Relaxed surfaces of PtZnS2 (P42/mmc)

Miller indices refer to the conventional cell with roughly a = 3.6 Å, c = 11.7 Å. A slab's termination, or an adsorbate's site, needn't be the most stable one. Unless it was free, the lattice is the bulk crystal's, which may come from another functional.

A (001) slab (4 Pt, 8 S and 4 Zn atoms), relaxed in r2SCAN:
16
Lattice="5.174 0 0 0 5.174 0 0 0 25.6817" pbc="T T F"
S 1.494 1.494 8.444
S 3.68 3.68 8.444
Zn 0 0 8.493
Pt 2.587 0 9.971
Pt 0 2.587 9.971
S 1.325 1.325 11.452
S 3.849 3.849 11.452
Zn 0 0 12.777
Zn 2.587 2.587 12.904
S 3.912 1.262 14.23
S 1.262 3.912 14.23
Pt 2.587 0 15.711
Pt 0 2.587 15.711
S 4.081 1.093 17.238
Zn 2.587 2.587 17.189
S 1.093 4.081 17.238

A (001) slab (2 Pt, 4 S and 2 Zn atoms), relaxed in r2SCAN with the first 4 atoms held:
8
Lattice="3.6586 0 0 0 3.6586 0 0 0 24.2933" pbc="T T F"
Pt 1.829 1.829 9.975
S 0 1.829 11.452
Zn 0 0 12.841
S 1.829 0 14.229
Zn 0 0 7.118
S 0 1.829 8.499
Pt 1.829 1.829 15.727
S 1.829 0 17.157

A (114) slab (12 Pt, 24 S and 12 Zn atoms), relaxed in r2SCAN:
48
Lattice="5.174 0 0 0 15.4418 0 0 0 23.8804" pbc="T T F"
S 1.029 6.759 6.981
S 4.145 14.48 6.981
S 1.458 2.781 7.092
S 3.716 10.502 7.092
Pt 2.792 0.923 7.311
Pt 2.382 8.644 7.311
Zn 2.148 4.897 7.513
Zn 3.026 12.618 7.513
Zn 0.087 2.974 8.896
Zn 5.087 10.695 8.896
S 3.864 4.843 9.005
S 1.31 12.564 9.005
Pt 5.088 6.84 9.08
Pt 0.086 14.561 9.08
S 4.006 1.048 9.158
S 1.168 8.769 9.158
S 1.267 3.091 10.919
S 3.907 10.812 10.919
Zn 2.579 1.21 10.977
Pt 2.588 5.028 10.992
Zn 2.595 8.931 10.977
Pt 2.586 12.749 10.992
S 3.839 7 11.052
S 1.335 14.721 11.052
S 3.922 1.347 12.828
S 1.252 9.067 12.828
Pt 5.173 3.318 12.888
Zn 0.008 7.137 12.903
Pt 0.001 11.039 12.888
Zn 5.166 14.858 12.903
S 1.32 5.255 12.962
S 3.854 12.976 12.962
S 3.755 7.299 14.722
S 1.419 15.02 14.722
Pt 2.673 1.506 14.8
Pt 2.501 9.227 14.8
S 3.897 3.503 14.876
S 1.277 11.224 14.876
Zn 2.5 5.373 14.984
Zn 2.674 13.094 14.984
Zn 0.439 3.45 16.367
Zn 4.735 11.171 16.367
Pt 4.969 7.424 16.569
Pt 0.205 15.145 16.569
S 1.129 5.566 16.789
S 4.045 13.287 16.789
S 1.558 1.588 16.899
S 3.616 9.309 16.899

A (100) slab (6 Pt, 12 S and 6 Zn atoms), relaxed in r2SCAN:
24
Lattice="3.6586 0 0 0 11.4617 0 0 0 25.1957" pbc="T T F"
S 1.829 9.999 7.136
Zn 0 8.829 7.645
S 0 4.125 8.518
Pt 1.829 5.596 8.862
S 0 7.06 9.045
Pt 1.829 11.221 9.08
Zn 0 2.868 10.405
S 1.829 1.427 10.715
Zn 0 8.424 10.918
S 1.829 9.897 10.897
S 0 4.262 12.347
Pt 1.829 0 12.598
Pt 1.829 5.731 12.598
S 0 7.199 12.849
S 1.829 1.565 14.299
Zn 0 3.037 14.277
S 1.829 10.034 14.481
Zn 0 8.593 14.791
Pt 1.829 0.24 16.116
S 0 4.401 16.15
Pt 1.829 5.866 16.334
S 0 7.337 16.678
Zn 0 2.633 17.551
S 1.829 1.462 18.06

A (102) slab (8 Pt, 16 S and 8 Zn atoms), relaxed in r2SCAN:
32
Lattice="3.6586 0 0 0 13.5982 0 0 0 25.0608" pbc="T T F"
S 0 2.739 6.748
S 1.829 12.877 7.2
Zn 0 0.627 7.625
Pt 1.829 3.871 7.741
Pt 1.829 10.875 8.173
Zn 0 7.278 8.417
S 0 5.06 8.607
S 1.829 8.559 8.666
S 0 0.695 10.019
S 1.829 10.949 10.414
Pt 1.829 1.879 10.906
Zn 0 5.217 10.926
Pt 1.829 8.717 11.042
Zn 0 12.247 11.01
S 1.829 6.445 11.687
S 0 3.078 11.758
S 0 12.307 13.303
S 1.829 8.939 13.374
Pt 1.829 6.667 14.019
Zn 0 3.138 14.051
Zn 0 10.168 14.135
Pt 1.829 13.506 14.155
S 1.829 4.435 14.647
S 0 1.091 15.042
S 1.829 6.825 16.395
S 0 10.325 16.454
Zn 0 8.107 16.644
Pt 1.829 4.509 16.888
Pt 1.829 11.513 17.32
Zn 0 1.16 17.436
S 1.829 2.508 17.861
S 0 12.645 18.313
